Relaxed structures: Zn2V3MnO8

Biaxial strain was applied to Zn2V3MnO8 in the (0001) plane. Positive strain is tensile. Indices refer to the conventional cell of the ordered crystal (R-3m). On the cubic axes of the simpler crystal in which V and Mn aren't told apart, (0001) is of the type {111}. The atoms and the rest of the lattice relaxed, so that the only stress is the imposed one.

Zn2V3MnO8 (R-3m), -1.5% biaxial strain in the (0001) plane, spin-polarized, relaxed in PBEsol (VASP):
{"group": "R-3m", "cell": {"a": 5.735, "c": 15.06}, "sites": [["Mn", "3a", 0, 0, 0], ["O", "6c", 0, 0, 0.241], ["O", "18h", 0.0272, 0.5136, 0.754], ["V", "9d", 0, 0.5, 0.5], ["Zn", "6c", 0, 0, 0.371]]}

Zn2V3MnO8 (R-3m), -0.75% biaxial strain in the (0001) plane, spin-polarized, relaxed in PBEsol (VASP):
{"group": "R-3m", "cell": {"a": 5.778, "c": 14.967}, "sites": [["Mn", "3a", 0, 0, 0], ["O", "6c", 0, 0, 0.2409], ["O", "18h", 0.0275, 0.5137, 0.7542], ["V", "9d", 0, 0.5, 0.5], ["Zn", "6c", 0, 0, 0.3722]]}

Zn2V3MnO8 (R-3m), +0.75% biaxial strain in the (0001) plane, spin-polarized, relaxed in PBEsol (VASP):
{"group": "R-3m", "cell": {"a": 5.866, "c": 14.784}, "sites": [["Mn", "3a", 0, 0, 0], ["O", "6c", 0, 0, 0.2409], ["O", "18h", 0.0277, 0.5138, 0.7548], ["V", "9d", 0, 0.5, 0.5], ["Zn", "6c", 0, 0, 0.3745]]}

Zn2V3MnO8 (R-3m), +1.5% biaxial strain in the (0001) plane, spin-polarized, relaxed in PBEsol (VASP):
{"group": "R-3m", "cell": {"a": 5.909, "c": 14.689}, "sites": [["Mn", "3a", 0, 0, 0], ["O", "6c", 0, 0, 0.2409], ["O", "18h", 0.0278, 0.5139, 0.7552], ["V", "9d", 0, 0.5, 0.5], ["Zn", "6c", 0, 0, 0.3756]]}

Zn2V3MnO8 (R-3m), +1.5% biaxial strain in the (0001) plane, other dimensions held, spin-polarized, relaxed in PBEsol (VASP):
{"group": "R-3m", "cell": {"a": 5.909, "c": 14.878}, "sites": [["Mn", "3a", 0, 0, 0], ["O", "6c", 0, 0, 0.2407], ["O", "18h", 0.0279, 0.5139, 0.7555], ["V", "9d", 0, 0.5, 0.5], ["Zn", "6c", 0, 0, 0.375]]}
